Relaxed structures from a DFT study of the etch step (*N)2(*NH)SiF + HF(g) → (*N)2SiF2···*NH2 (HF adding across the Si-N back bond (to *NH), with a neighbouring group of the surface as the proton's relay) on β-Si3N4(0001) with 6.0 OH and 6.0 NH per nm²

They can include metastable forms, forms that only their symmetry keeps from distorting, and reference structures, such as a clean host or a free molecule. Many lattices were held, and may come from another functional. Learned potentials proposed many of the starting structures, and made any amorphous part.

A slab (2 F, 36 H, 60 N, 8 O and 45 Si atoms), relaxed in r2SCAN+rVV10 with the first 60 atoms held:
151
Lattice="13.1581 0 0 -6.5791 11.3953 0 0 0 22.5" pbc="T T F"
H 10.907 0.976 6
H 6.859 1.361 6
H 1.971 1.461 6
H 4.328 4.775 6
H 0.28 5.159 6
H 8.55 5.26 6
H -2.251 8.573 6
H 6.859 8.958 6
H 1.971 9.058 6
H 4.546 1.866 6.36
H -0.657 2.727 6.36
H 9.269 3.005 6.359
H -2.033 5.664 6.36
H 5.922 6.525 6.36
H 2.689 6.803 6.359
H 4.546 9.463 6.36
H -0.657 10.323 6.36
H -3.89 10.602 6.359
N 8.772 0 7.197
Si 10.487 0.212 7.197
Si 7.731 1.379 7.197
Si 1.52 2.207 7.197
N -0.203 2.392 7.197
N 4.609 2.426 7.197
N 8.752 2.779 7.197
N 2.193 3.798 7.197
Si 3.908 4.011 7.197
Si 1.152 5.177 7.197
Si 8.099 6.006 7.197
N -1.97 6.225 7.197
N 6.376 6.191 7.197
N 2.173 6.577 7.197
N -4.386 7.597 7.197
Si -2.672 7.809 7.197
Si 7.731 8.975 7.197
Si 1.52 9.804 7.197
N -0.203 9.989 7.197
N 4.609 10.023 7.197
N -4.406 10.375 7.197
N 4.386 0 8.649
N 10.985 1.02 8.649
N 1.97 1.372 8.649
N 6.783 1.406 8.649
Si 5.059 1.591 8.649
Si -1.152 2.42 8.649
Si 9.251 3.586 8.649
N -2.193 3.799 8.649
N 4.406 4.818 8.649
N 0.203 5.205 8.649
N 8.549 5.171 8.649
Si -1.52 5.389 8.649
Si 5.427 6.218 8.649
Si 2.672 7.384 8.649
N 4.386 7.597 8.649
N -2.173 8.617 8.649
N 1.97 8.969 8.649
N 6.782 9.003 8.649
Si 5.059 9.188 8.649
Si -1.152 10.017 8.649
Si -3.908 11.183 8.649
Si 10.488 0.199 10.098
Si 7.739 1.389 10.096
Si 1.513 2.215 10.091
N -0.217 2.39 10.104
N 4.618 2.413 10.098
N 8.763 2.789 10.096
N 2.193 3.807 10.116
Si 3.914 3.999 10.097
Si 1.159 5.194 10.097
Si 8.085 6.008 10.097
N -1.966 6.203 10.101
N 6.359 6.191 10.098
N 2.185 6.591 10.098
N -4.384 7.595 10.114
Si -2.664 7.793 10.1
Si 7.74 8.985 10.096
Si 1.5 9.805 10.097
N -0.225 9.993 10.102
N 4.615 10.009 10.1
N -4.398 10.391 10.1
N 2.189 11.393 10.118
N 2.004 1.408 11.533
N 6.797 1.425 11.547
N 4.415 4.795 11.549
N 8.523 5.172 11.546
N 1.94 8.969 11.546
N 6.797 8.999 11.54
N 10.972 1 11.555
Si 5.075 1.586 11.559
Si -1.156 2.394 11.574
Si 9.245 3.601 11.557
N 0.217 5.229 11.552
Si -1.509 5.376 11.565
Si 5.417 6.205 11.562
Si 2.67 7.404 11.557
N -2.163 8.586 11.552
Si 5.085 9.184 11.561
Si -1.172 9.998 11.567
Si -3.916 11.203 11.564
N 4.387 0 11.662
N 10.965 3.788 11.657
N 4.388 7.598 11.658
N -0.14 2.365 12.94
N -4.446 10.341 12.934
Si 10.46 0.212 13.004
Si 7.729 1.355 13.008
Si 1.534 2.228 12.977
N 4.572 2.452 12.966
N 8.754 2.73 12.963
Si 3.893 4.027 13.018
Si 1.155 5.164 13.008
Si 8.114 6.013 13.013
N -2.012 6.236 12.977
N 6.409 6.212 12.971
N 2.191 6.529 12.958
Si -2.694 7.826 13.026
Si 7.732 8.958 13.011
Si 1.526 9.802 13.012
N -0.174 10.004 12.971
N 4.564 10.038 12.967
N 8.768 7.592 13.136
N 2.181 11.383 13.143
N 2.191 3.806 13.16
H 9.535 2.65 13.616
H -2.506 5.616 13.624
H 2.961 6.438 13.622
H 6.115 6.942 13.625
H 4.106 9.406 13.625
H -0.486 10.705 13.644
H 4.163 1.823 13.654
H -0.618 2.484 13.834
H -3.929 10.547 13.782
H -0.6 5.85 14.107
F 2.064 1.399 14.237
H 8.456 4.229 14.236
H 5.268 5.215 14.233
O 10.951 1.135 14.266
O 6.763 1.321 14.327
H 6.063 1.992 14.282
O 4.354 4.891 14.323
O 8.641 5.18 14.314
O 0.171 5.272 14.324
H 1.871 8.029 14.253
O -2.222 8.655 14.343
O 6.752 8.9 14.317
H -1.305 8.965 14.273
O 2.06 8.98 14.32
H 6.065 9.584 14.275
H 10.607 0.937 15.142
H -0.388 4.112 15.222
F -0.822 3.353 15.618

A slab (2 F, 36 H, 60 N, 8 O and 45 Si atoms), relaxed in r2SCAN+rVV10 with the first 60 atoms held:
151
Lattice="13.1581 0 0 -6.5791 11.3953 0 0 0 22.5" pbc="T T F"
H 10.907 0.976 6
H 6.859 1.361 6
H 1.971 1.461 6
H 4.328 4.775 6
H 0.28 5.159 6
H 8.55 5.26 6
H -2.251 8.573 6
H 6.859 8.958 6
H 1.971 9.058 6
H 4.546 1.866 6.36
H -0.657 2.727 6.36
H 9.269 3.005 6.359
H -2.033 5.664 6.36
H 5.922 6.525 6.36
H 2.689 6.803 6.359
H 4.546 9.463 6.36
H -0.657 10.323 6.36
H -3.89 10.602 6.359
N 8.772 0 7.197
Si 10.487 0.212 7.197
Si 7.731 1.379 7.197
Si 1.52 2.207 7.197
N -0.203 2.392 7.197
N 4.609 2.426 7.197
N 8.752 2.779 7.197
N 2.193 3.798 7.197
Si 3.908 4.011 7.197
Si 1.152 5.177 7.197
Si 8.099 6.006 7.197
N -1.97 6.225 7.197
N 6.376 6.191 7.197
N 2.173 6.577 7.197
N -4.386 7.597 7.197
Si -2.672 7.809 7.197
Si 7.731 8.975 7.197
Si 1.52 9.804 7.197
N -0.203 9.989 7.197
N 4.609 10.023 7.197
N -4.406 10.375 7.197
N 4.386 0 8.649
N 10.985 1.02 8.649
N 1.97 1.372 8.649
N 6.783 1.406 8.649
Si 5.059 1.591 8.649
Si -1.152 2.42 8.649
Si 9.251 3.586 8.649
N -2.193 3.799 8.649
N 4.406 4.818 8.649
N 0.203 5.205 8.649
N 8.549 5.171 8.649
Si -1.52 5.389 8.649
Si 5.427 6.218 8.649
Si 2.672 7.384 8.649
N 4.386 7.597 8.649
N -2.173 8.617 8.649
N 1.97 8.969 8.649
N 6.782 9.003 8.649
Si 5.059 9.188 8.649
Si -1.152 10.017 8.649
Si -3.908 11.183 8.649
N 8.777 0 10.132
Si 10.495 0.192 10.098
Si 7.742 1.392 10.099
Si 1.52 2.215 10.085
N -0.213 2.391 10.103
N 4.618 2.41 10.1
N 8.77 2.79 10.101
N 2.201 3.797 10.1
Si 3.918 3.998 10.093
Si 1.161 5.184 10.099
Si 8.084 6.01 10.1
N -1.968 6.213 10.097
N 6.357 6.195 10.097
N 2.18 6.589 10.102
N 8.767 7.597 10.106
Si -2.672 7.801 10.099
Si 7.735 8.982 10.097
Si 1.5 9.802 10.101
N -0.223 9.999 10.101
N 4.612 10.004 10.102
N -4.409 10.393 10.097
N 1.961 1.383 11.538
Si -1.194 2.426 11.521
N 4.419 4.797 11.538
N 0.222 5.166 11.533
N -2.215 8.629 11.535
N 6.785 8.999 11.538
N 11.017 0.989 11.569
N 6.802 1.424 11.551
Si 5.08 1.587 11.562
Si 9.242 3.618 11.563
N -2.192 3.806 11.647
N 8.524 5.179 11.551
Si -1.49 5.412 11.57
Si 5.419 6.206 11.564
Si 2.643 7.387 11.58
N 1.939 8.969 11.552
Si 5.072 9.165 11.561
Si -1.183 10 11.563
Si -3.918 11.182 11.565
N 4.38 0.009 11.663
N 4.368 7.585 11.671
N -1.966 6.304 12.926
N -4.465 10.342 12.939
Si 10.451 0.192 13.001
Si 7.732 1.361 13.014
Si 1.614 2.24 12.971
N -0.167 2.437 13.019
N 4.571 2.459 12.96
N 8.763 2.726 12.954
Si 3.893 4.037 13
Si 8.131 6.013 13.033
N 6.416 6.212 12.964
N 2.127 6.532 12.993
Si -2.692 7.828 13.021
Si 7.723 8.948 13.01
Si 1.515 9.802 13.016
N -0.176 10.009 12.956
N 4.551 10.022 12.969
N 2.199 3.811 13.096
Si 1.078 5.16 13.065
N 8.766 7.598 13.126
N 2.184 11.385 13.155
H -0.322 3.369 13.513
H 6.116 6.93 13.627
H 4.074 9.388 13.613
H -0.605 1.786 13.702
H 4.231 1.836 13.689
H 9.498 2.728 13.659
H 2.897 6.433 13.658
H -0.528 10.644 13.671
H -1.601 5.875 13.782
H -3.907 10.503 13.772
O 11.034 1.109 14.243
F 2.025 1.373 14.234
O 0.02 4.94 14.218
H 5.252 5.228 14.227
O 6.784 1.335 14.344
H 6.115 2.034 14.341
H 8.343 4.258 14.332
O 4.339 4.898 14.31
H 1.838 8.042 14.276
O -2.26 8.672 14.347
O 6.739 8.889 14.314
O 2.047 8.992 14.33
H 6.032 9.551 14.259
O 8.579 5.193 14.362
H -1.312 8.848 14.396
H 10.855 0.885 15.16
H -0.014 3.933 15.286
F -0.113 3.084 15.785

A slab (2 F, 36 H, 60 N, 8 O and 45 Si atoms), relaxed in r2SCAN+rVV10 with the first 60 atoms held:
151
Lattice="13.1581 0 0 -6.5791 11.3953 0 0 0 22.5" pbc="T T F"
H 10.907 0.976 6
H 6.859 1.361 6
H 1.971 1.461 6
H 4.328 4.775 6
H 0.28 5.159 6
H 8.55 5.26 6
H -2.251 8.573 6
H 6.859 8.958 6
H 1.971 9.058 6
H 4.546 1.866 6.36
H -0.657 2.727 6.36
H 9.269 3.005 6.359
H -2.033 5.664 6.36
H 5.922 6.525 6.36
H 2.689 6.803 6.359
H 4.546 9.463 6.36
H -0.657 10.323 6.36
H -3.89 10.602 6.359
N 8.772 0 7.197
Si 10.487 0.212 7.197
Si 7.731 1.379 7.197
Si 1.52 2.207 7.197
N -0.203 2.392 7.197
N 4.609 2.426 7.197
N 8.752 2.779 7.197
N 2.193 3.798 7.197
Si 3.908 4.011 7.197
Si 1.152 5.177 7.197
Si 8.099 6.006 7.197
N -1.97 6.225 7.197
N 6.376 6.191 7.197
N 2.173 6.577 7.197
N -4.386 7.597 7.197
Si -2.672 7.809 7.197
Si 7.731 8.975 7.197
Si 1.52 9.804 7.197
N -0.203 9.989 7.197
N 4.609 10.023 7.197
N -4.406 10.375 7.197
N 4.386 0 8.649
N 10.985 1.02 8.649
N 1.97 1.372 8.649
N 6.783 1.406 8.649
Si 5.059 1.591 8.649
Si -1.152 2.42 8.649
Si 9.251 3.586 8.649
N -2.193 3.799 8.649
N 4.406 4.818 8.649
N 0.203 5.205 8.649
N 8.549 5.171 8.649
Si -1.52 5.389 8.649
Si 5.427 6.218 8.649
Si 2.672 7.384 8.649
N 4.386 7.597 8.649
N -2.173 8.617 8.649
N 1.97 8.969 8.649
N 6.782 9.003 8.649
Si 5.059 9.188 8.649
Si -1.152 10.017 8.649
Si -3.908 11.183 8.649
Si 10.489 0.184 10.085
Si 7.747 1.38 10.089
Si 1.521 2.19 10.145
N -0.215 2.394 10.087
N 4.627 2.417 10.096
N 8.773 2.781 10.095
N 2.2 3.787 10.111
Si 3.914 3.998 10.09
Si 1.166 5.167 10.094
Si 8.086 6.014 10.096
N -1.953 6.214 10.103
N 6.363 6.201 10.091
N 2.173 6.585 10.099
N -4.384 7.6 10.11
Si -2.666 7.804 10.101
Si 7.744 8.995 10.097
Si 1.492 9.797 10.099
N -0.228 9.997 10.104
N 4.615 10.002 10.1
N -4.405 10.407 10.11
N 2.197 11.383 10.118
N 6.817 1.396 11.536
Si -1.204 2.41 11.481
N 4.408 4.824 11.52
N 8.522 5.171 11.542
N -2.196 8.618 11.543
N 6.788 8.985 11.535
N 10.995 0.983 11.552
N 1.915 1.396 11.631
Si 5.099 1.6 11.555
Si 9.238 3.61 11.553
N -2.195 3.801 11.642
N 0.229 5.148 11.556
Si -1.492 5.399 11.568
Si 5.423 6.213 11.552
Si 2.654 7.39 11.564
N 1.929 8.96 11.55
Si 5.081 9.166 11.554
Si -1.194 10.018 11.564
Si -3.938 11.224 11.597
N 4.377 0.027 11.666
N 4.373 7.592 11.664
N -0.208 2.379 12.946
N 8.765 2.712 12.944
N -1.962 6.292 12.929
N -4.46 10.303 12.937
Si 10.44 0.183 12.98
Si 7.732 1.346 13.002
N 4.731 2.531 12.951
Si 3.94 4.041 12.988
Si 1.185 5.112 12.998
Si 8.128 5.999 13.023
N 6.419 6.211 12.955
N 2.159 6.52 12.978
Si -2.691 7.829 13.02
Si 7.725 8.925 13.005
Si 1.503 9.791 13.012
N -0.188 10.011 12.967
N 4.557 10.021 12.964
N 2.253 3.775 13.123
N 8.772 7.576 13.138
N 2.18 11.368 13.146
Si 1.644 2.166 13.28
H -0.441 3.223 13.486
H -0.625 1.669 13.568
H 4.311 1.904 13.635
H 9.506 2.698 13.641
H 2.946 6.419 13.623
H 6.122 6.93 13.618
H 4.071 9.385 13.599
H -0.512 10.69 13.655
H -1.889 5.787 13.807
H -3.918 10.482 13.775
F 2.772 1.177 13.97
H 5.264 5.246 14.238
H 1.846 8.02 14.248
H 6.02 9.521 14.232
O 10.994 1.087 14.255
O 6.799 1.323 14.342
H 6.111 2.008 14.295
H 8.349 4.221 14.275
O 4.344 4.934 14.3
O 0.15 4.985 14.28
O 8.588 5.157 14.339
H -1.315 8.92 14.32
O 6.73 8.863 14.305
O 2.041 8.971 14.321
O -2.244 8.652 14.353
F 1.038 2.273 14.865
H 0.521 4.443 14.991
H 10.786 0.765 15.137

A slab (2 F, 36 H, 60 N, 8 O and 45 Si atoms), relaxed in r2SCAN+rVV10 with the first 60 atoms held:
151
Lattice="13.1581 0 0 -6.5791 11.3953 0 0 0 22.5" pbc="T T F"
H 10.907 0.976 6
H 6.859 1.361 6
H 1.971 1.461 6
H 4.328 4.775 6
H 0.28 5.159 6
H 8.55 5.26 6
H -2.251 8.573 6
H 6.859 8.958 6
H 1.971 9.058 6
H 4.546 1.866 6.36
H -0.657 2.727 6.36
H 9.269 3.005 6.359
H -2.033 5.664 6.36
H 5.922 6.525 6.36
H 2.689 6.803 6.359
H 4.546 9.463 6.36
H -0.657 10.323 6.36
H -3.89 10.602 6.359
N 8.772 0 7.197
Si 10.487 0.212 7.197
Si 7.731 1.379 7.197
Si 1.52 2.207 7.197
N -0.203 2.392 7.197
N 4.609 2.426 7.197
N 8.752 2.779 7.197
N 2.193 3.798 7.197
Si 3.908 4.011 7.197
Si 1.152 5.177 7.197
Si 8.099 6.006 7.197
N -1.97 6.225 7.197
N 6.376 6.191 7.197
N 2.173 6.577 7.197
N -4.386 7.597 7.197
Si -2.672 7.809 7.197
Si 7.731 8.975 7.197
Si 1.52 9.804 7.197
N -0.203 9.989 7.197
N 4.609 10.023 7.197
N -4.406 10.375 7.197
N 4.386 0 8.649
N 10.985 1.02 8.649
N 1.97 1.372 8.649
N 6.783 1.406 8.649
Si 5.059 1.591 8.649
Si -1.152 2.42 8.649
Si 9.251 3.586 8.649
N -2.193 3.799 8.649
N 4.406 4.818 8.649
N 0.203 5.205 8.649
N 8.549 5.171 8.649
Si -1.52 5.389 8.649
Si 5.427 6.218 8.649
Si 2.672 7.384 8.649
N 4.386 7.597 8.649
N -2.173 8.617 8.649
N 1.97 8.969 8.649
N 6.782 9.003 8.649
Si 5.059 9.188 8.649
Si -1.152 10.017 8.649
Si -3.908 11.183 8.649
N 8.772 0 10.123
Si 10.492 0.196 10.093
Si 7.739 1.39 10.099
Si 1.51 2.215 10.091
N -0.218 2.399 10.1
N 4.612 2.409 10.099
N 8.767 2.79 10.099
N 2.193 3.803 10.117
Si 3.914 3.998 10.096
Si 1.161 5.195 10.096
Si 8.084 6.008 10.096
N -1.964 6.208 10.098
N 6.358 6.188 10.098
N 2.184 6.593 10.101
N -4.383 7.594 10.107
Si -2.666 7.798 10.098
Si 7.739 8.98 10.1
Si 1.501 9.805 10.1
N -0.223 10 10.1
N 4.617 10.007 10.097
N -4.401 10.39 10.102
N 10.988 1.007 11.543
N 1.95 1.387 11.547
N 4.412 4.791 11.548
N 0.217 5.225 11.547
N 8.521 5.172 11.545
N -2.164 8.597 11.545
N 6.798 8.985 11.542
N 6.797 1.429 11.551
Si 5.074 1.584 11.562
Si -1.169 2.413 11.554
Si 9.243 3.608 11.561
Si -1.505 5.397 11.564
Si 5.416 6.201 11.563
Si 2.667 7.409 11.565
N 1.939 8.975 11.551
Si 5.085 9.175 11.557
Si -1.169 10.006 11.567
Si -3.929 11.192 11.574
N 4.375 0.002 11.668
N -2.192 3.804 11.665
N 4.386 7.59 11.654
N 4.562 10.046 12.923
Si 10.467 0.201 12.985
Si 7.73 1.36 13.017
Si 1.527 2.235 12.979
N -0.181 2.417 12.99
N 4.557 2.448 12.964
N 8.759 2.732 12.965
Si 3.883 4.025 13.012
Si 1.147 5.175 13.013
Si 8.115 6.02 13.011
N 6.407 6.201 12.974
N -2.014 6.254 12.967
N 2.177 6.539 12.97
Si -2.7 7.836 13.016
Si 7.711 8.956 13.029
Si 1.543 9.813 13.024
N -0.16 10.025 12.962
N -4.467 10.344 12.953
N 2.18 3.805 13.137
N 8.767 7.596 13.11
N 8.775 0.007 13.157
H 9.514 2.672 13.647
H -0.444 3.197 13.599
H -2.488 5.636 13.628
H 2.94 6.459 13.644
H 6.108 6.922 13.636
H -0.485 10.707 13.648
H 4.165 1.818 13.66
H 4.35 9.454 13.722
H -3.909 10.515 13.784
H 11.893 1.469 14.048
F 2.03 1.401 14.245
H 5.248 5.208 14.246
H -0.575 5.752 14.233
O 11.035 1.039 14.301
O 6.759 1.335 14.329
H 6.061 2.006 14.284
H 8.427 4.252 14.271
O 4.333 4.884 14.323
O 0.157 5.114 14.309
O 8.649 5.195 14.316
H 1.847 8.052 14.297
O -2.238 8.676 14.332
O 6.76 8.811 14.335
H -1.314 8.964 14.286
O 2.042 9 14.343
H 6.331 9.566 14.778
H 5.003 11.368 15.354
F 5.429 10.644 15.824

A slab (2 F, 36 H, 60 N, 8 O and 45 Si atoms), relaxed in r2SCAN+rVV10 with the first 60 atoms held:
151
Lattice="13.1581 0 0 -6.5791 11.3953 0 0 0 22.5" pbc="T T F"
H 10.907 0.976 6
H 6.859 1.361 6
H 1.971 1.461 6
H 4.328 4.775 6
H 0.28 5.159 6
H 8.55 5.26 6
H -2.251 8.573 6
H 6.859 8.958 6
H 1.971 9.058 6
H 4.546 1.866 6.36
H -0.657 2.727 6.36
H 9.269 3.005 6.359
H -2.033 5.664 6.36
H 5.922 6.525 6.36
H 2.689 6.803 6.359
H 4.546 9.463 6.36
H -0.657 10.323 6.36
H -3.89 10.602 6.359
N 8.772 0 7.197
Si 10.487 0.212 7.197
Si 7.731 1.379 7.197
Si 1.52 2.207 7.197
N -0.203 2.392 7.197
N 4.609 2.426 7.197
N 8.752 2.779 7.197
N 2.193 3.798 7.197
Si 3.908 4.011 7.197
Si 1.152 5.177 7.197
Si 8.099 6.006 7.197
N -1.97 6.225 7.197
N 6.376 6.191 7.197
N 2.173 6.577 7.197
N -4.386 7.597 7.197
Si -2.672 7.809 7.197
Si 7.731 8.975 7.197
Si 1.52 9.804 7.197
N -0.203 9.989 7.197
N 4.609 10.023 7.197
N -4.406 10.375 7.197
N 4.386 0 8.649
N 10.985 1.02 8.649
N 1.97 1.372 8.649
N 6.783 1.406 8.649
Si 5.059 1.591 8.649
Si -1.152 2.42 8.649
Si 9.251 3.586 8.649
N -2.193 3.799 8.649
N 4.406 4.818 8.649
N 0.203 5.205 8.649
N 8.549 5.171 8.649
Si -1.52 5.389 8.649
Si 5.427 6.218 8.649
Si 2.672 7.384 8.649
N 4.386 7.597 8.649
N -2.173 8.617 8.649
N 1.97 8.969 8.649
N 6.782 9.003 8.649
Si 5.059 9.188 8.649
Si -1.152 10.017 8.649
Si -3.908 11.183 8.649
Si 10.488 0.199 10.099
Si 7.739 1.39 10.096
Si 1.512 2.215 10.092
N -0.217 2.39 10.104
N 4.618 2.413 10.098
N 8.763 2.789 10.096
N 2.193 3.807 10.117
Si 3.914 3.999 10.097
Si 1.159 5.193 10.097
Si 8.085 6.008 10.097
N -1.965 6.204 10.101
N 6.359 6.19 10.098
N 2.185 6.591 10.097
N -4.384 7.595 10.113
Si -2.664 7.794 10.099
Si 7.741 8.985 10.096
Si 1.5 9.805 10.097
N -0.225 9.994 10.102
N 4.615 10.008 10.098
N -4.398 10.391 10.1
N 2.189 11.393 10.118
N 1.999 1.408 11.537
N 6.798 1.428 11.549
N 4.414 4.793 11.55
N 8.524 5.172 11.547
N 1.938 8.969 11.547
N 6.797 8.999 11.539
N 10.975 0.997 11.557
Si 5.076 1.586 11.559
Si -1.158 2.394 11.572
Si 9.246 3.602 11.558
N 0.217 5.228 11.552
Si -1.508 5.377 11.564
Si 5.416 6.204 11.561
Si 2.67 7.404 11.556
N -2.164 8.587 11.551
Si 5.085 9.181 11.557
Si -1.173 10 11.566
Si -3.918 11.204 11.565
N 4.386 0.002 11.662
N 10.966 3.789 11.653
N 4.388 7.596 11.654
N -0.145 2.369 12.942
N -4.446 10.342 12.934
Si 10.463 0.206 13.005
Si 7.733 1.358 13.01
Si 1.528 2.228 12.979
N 4.569 2.451 12.967
N 8.76 2.731 12.964
Si 3.891 4.026 13.018
Si 1.156 5.165 13.008
Si 8.114 6.013 13.015
N -2.008 6.24 12.976
N 6.408 6.212 12.971
N 2.193 6.528 12.957
Si -2.696 7.827 13.025
Si 7.731 8.959 13.009
Si 1.526 9.804 13.013
N -0.174 10.008 12.97
N 4.562 10.032 12.961
N 8.767 7.593 13.134
N 2.182 11.384 13.145
N 2.188 3.805 13.164
H 9.54 2.668 13.621
H -2.483 5.617 13.636
H 2.963 6.438 13.621
H 6.114 6.942 13.624
H 4.111 9.4 13.624
H -0.486 10.71 13.641
H 4.162 1.82 13.654
H -0.648 2.505 13.82
H -3.924 10.543 13.781
H -0.577 5.906 14.079
F 2.053 1.401 14.243
H 5.268 5.216 14.228
O 10.967 1.099 14.282
O 6.766 1.327 14.328
H 6.066 1.997 14.28
H 8.465 4.239 14.258
O 4.354 4.89 14.322
O 8.638 5.192 14.321
O 0.165 5.296 14.319
H 1.868 8.028 14.252
O -2.222 8.656 14.342
O 6.753 8.901 14.317
H -1.306 8.968 14.27
O 2.055 8.979 14.32
H 6.069 9.588 14.28
H 10.537 0.957 15.13
H -0.703 4.234 15.061
F -1.369 3.603 15.35

A slab (2 F, 36 H, 60 N, 8 O and 45 Si atoms), relaxed in r2SCAN+rVV10 with the first 60 atoms held:
151
Lattice="13.1581 0 0 -6.5791 11.3953 0 0 0 22.5" pbc="T T F"
H 10.907 0.976 6
H 6.859 1.361 6
H 1.971 1.461 6
H 4.328 4.775 6
H 0.28 5.159 6
H 8.55 5.26 6
H -2.251 8.573 6
H 6.859 8.958 6
H 1.971 9.058 6
H 4.546 1.866 6.36
H -0.657 2.727 6.36
H 9.269 3.005 6.359
H -2.033 5.664 6.36
H 5.922 6.525 6.36
H 2.689 6.803 6.359
H 4.546 9.463 6.36
H -0.657 10.323 6.36
H -3.89 10.602 6.359
N 8.772 0 7.197
Si 10.487 0.212 7.197
Si 7.731 1.379 7.197
Si 1.52 2.207 7.197
N -0.203 2.392 7.197
N 4.609 2.426 7.197
N 8.752 2.779 7.197
N 2.193 3.798 7.197
Si 3.908 4.011 7.197
Si 1.152 5.177 7.197
Si 8.099 6.006 7.197
N -1.97 6.225 7.197
N 6.376 6.191 7.197
N 2.173 6.577 7.197
N -4.386 7.597 7.197
Si -2.672 7.809 7.197
Si 7.731 8.975 7.197
Si 1.52 9.804 7.197
N -0.203 9.989 7.197
N 4.609 10.023 7.197
N -4.406 10.375 7.197
N 4.386 0 8.649
N 10.985 1.02 8.649
N 1.97 1.372 8.649
N 6.783 1.406 8.649
Si 5.059 1.591 8.649
Si -1.152 2.42 8.649
Si 9.251 3.586 8.649
N -2.193 3.799 8.649
N 4.406 4.818 8.649
N 0.203 5.205 8.649
N 8.549 5.171 8.649
Si -1.52 5.389 8.649
Si 5.427 6.218 8.649
Si 2.672 7.384 8.649
N 4.386 7.597 8.649
N -2.173 8.617 8.649
N 1.97 8.969 8.649
N 6.782 9.003 8.649
Si 5.059 9.188 8.649
Si -1.152 10.017 8.649
Si -3.908 11.183 8.649
Si 10.489 0.199 10.1
Si 7.738 1.385 10.096
Si 1.507 2.216 10.091
N -0.22 2.394 10.103
N 4.614 2.412 10.097
N 8.759 2.791 10.099
N 2.192 3.806 10.12
Si 3.914 3.998 10.097
Si 1.161 5.195 10.095
Si 8.09 6.009 10.099
N -1.966 6.208 10.098
N 6.362 6.188 10.101
N 2.189 6.59 10.098
N -4.384 7.599 10.116
Si -2.664 7.797 10.098
Si 7.739 8.987 10.096
Si 1.501 9.806 10.096
N -0.224 9.99 10.101
N 4.616 10.007 10.099
N -4.4 10.392 10.101
N 2.192 11.392 10.108
N 1.98 1.402 11.539
N 6.791 1.394 11.537
N 4.412 4.797 11.55
N -2.163 8.591 11.55
N 1.94 8.969 11.544
N 6.797 9.001 11.542
N 10.978 0.996 11.553
Si 5.079 1.583 11.556
Si -1.171 2.393 11.569
Si 9.239 3.593 11.568
N 0.219 5.234 11.55
N 8.544 5.184 11.555
Si -1.508 5.378 11.555
Si 5.417 6.205 11.562
Si 2.675 7.41 11.555
Si 5.082 9.192 11.565
Si -1.169 10.005 11.566
Si -3.919 11.204 11.565
N 4.381 0.001 11.662
N 10.965 3.794 11.659
N 4.393 7.601 11.661
N -0.154 2.372 12.949
N 8.709 2.729 12.93
N -4.449 10.348 12.94
Si 10.458 0.233 13.03
Si 7.728 1.352 13.006
Si 1.53 2.232 12.977
N 4.563 2.452 12.954
Si 3.89 4.025 13.016
Si 1.162 5.176 13
Si 8.117 6.018 13.004
N -2.006 6.242 12.971
N 6.412 6.211 12.978
N 2.201 6.532 12.956
Si -2.692 7.833 13.019
Si 7.729 8.967 13.009
Si 1.531 9.807 13.012
N -0.175 10.002 12.974
N 4.575 10.053 12.969
N -4.39 7.601 13.142
N 2.181 11.383 13.119
N 2.183 3.81 13.166
H -2.506 5.607 13.596
H 2.97 6.444 13.621
H 6.12 6.956 13.613
H 4.117 9.43 13.636
H -0.476 10.717 13.638
H 4.2 1.823 13.666
H -0.574 2.815 13.766
H 9.181 2.984 13.792
H -3.919 10.546 13.782
H -0.608 5.86 14.077
F 2.05 1.404 14.243
H 5.273 5.208 14.213
H 1.865 8.028 14.248
O 6.759 1.298 14.323
H 6.115 2.02 14.333
O 4.358 4.887 14.32
O 8.667 5.149 14.294
O 0.166 5.289 14.312
O -2.217 8.647 14.346
O 6.753 8.893 14.32
H -1.307 8.979 14.262
O 2.06 8.978 14.316
H 6.041 9.553 14.272
O 10.838 1.052 14.38
H 11.757 1.235 14.594
H 8.699 5.645 15.119
H -0.34 4.151 15.22
F -0.76 3.359 15.582
